Relaxed surfaces of Ti6C5 (C2/m)

Miller indices refer to the conventional cell with roughly a = 5.3 Å, b = 9.2 Å, c = 5.3 Å, beta = 109.7°. A slab's termination, or an adsorbate's site, needn't be the most stable one. Unless it was free, the lattice is the bulk crystal's, which may come from another functional.

A (131) slab (20 C and 24 Ti atoms), relaxed in r2SCAN:
44
Lattice="6.8475 0 0 2.7512 8.2394 0 0 0 21.3775" pbc="T T F"
Ti 4.834 0.703 7.446
C 2.768 1.365 7.449
C 5.467 2.757 7.378
C 1.382 4.136 7.423
C 6.854 6.872 7.394
C 2.754 8.225 7.395
Ti 7.5 2.038 7.543
Ti 3.415 3.294 7.535
Ti 6.28 4.754 7.503
Ti 8.806 6.264 7.535
Ti 4.874 7.677 7.543
Ti 1.407 4.13 9.526
C 7.521 2.055 9.612
Ti 5.532 2.841 9.612
C 3.442 3.414 9.584
C 6.178 4.804 9.599
C 8.902 6.204 9.592
Ti 6.818 6.764 9.634
C 4.825 7.566 9.599
Ti 2.823 8.207 9.598
Ti 2.656 1.423 9.655
Ti 4.093 5.481 9.678
Ti 3.512 3.385 11.723
Ti 2.102 6.283 11.744
Ti 4.827 7.567 11.699
C 6.838 0.004 11.779
C 2.727 1.394 11.793
Ti 7.483 1.966 11.765
C 5.495 2.753 11.765
Ti 6.097 4.841 11.779
C 4.095 5.482 11.778
C 6.865 6.844 11.785
Ti 4.761 0.678 11.851
Ti 2.753 1.514 13.843
Ti 5.516 2.77 13.834
Ti 4.045 5.37 13.834
Ti 6.961 6.783 13.842
Ti 6.736 0.054 13.875
C 3.4 3.443 13.929
Ti 8.182 4.105 13.931
C 4.786 0.672 13.954
C 0.701 2.051 13.999
C 6.165 4.823 13.983
C 2.066 6.176 13.984

A (131) slab with H added as an adsorbate (20 C, 1 H and 24 Ti atoms), relaxed in r2SCAN with the first 22 atoms held:
45
Lattice="6.8475 0 0 2.7512 8.2394 0 0 0 21.3775" pbc="T T F"
C 5.467 2.757 6.128
C 6.854 6.872 6.144
C 2.754 8.225 6.145
Ti 4.834 0.703 6.196
C 2.768 1.365 6.199
C 1.382 4.136 6.173
Ti 7.5 2.038 6.293
Ti 3.415 3.294 6.285
Ti 6.28 4.754 6.253
Ti 8.806 6.264 6.285
Ti 4.874 7.677 6.293
C 3.442 3.414 8.334
Ti 1.407 4.13 8.276
C 6.178 4.804 8.349
C 8.902 6.204 8.342
C 4.825 7.566 8.349
Ti 2.823 8.207 8.348
Ti 2.656 1.423 8.405
C 7.521 2.055 8.362
Ti 5.532 2.841 8.362
Ti 4.093 5.481 8.428
Ti 6.818 6.764 8.384
Ti 4.828 7.566 10.44
C 6.838 0.004 10.526
C 2.728 1.391 10.541
Ti 7.484 1.967 10.515
C 5.496 2.753 10.515
Ti 3.513 3.384 10.476
Ti 6.097 4.838 10.529
C 4.094 5.483 10.527
Ti 2.099 6.282 10.493
C 6.863 6.845 10.535
Ti 4.764 0.679 10.593
Ti 6.73 0.055 12.616
Ti 2.758 1.52 12.589
Ti 5.515 2.768 12.588
Ti 4.044 5.363 12.579
Ti 6.968 6.787 12.587
H 4.787 7.547 12.589
C 4.774 0.665 12.716
C 3.402 3.441 12.689
Ti 8.183 4.106 12.676
C 6.164 4.826 12.74
C 2.074 6.183 12.74
C 0.699 2.044 12.758
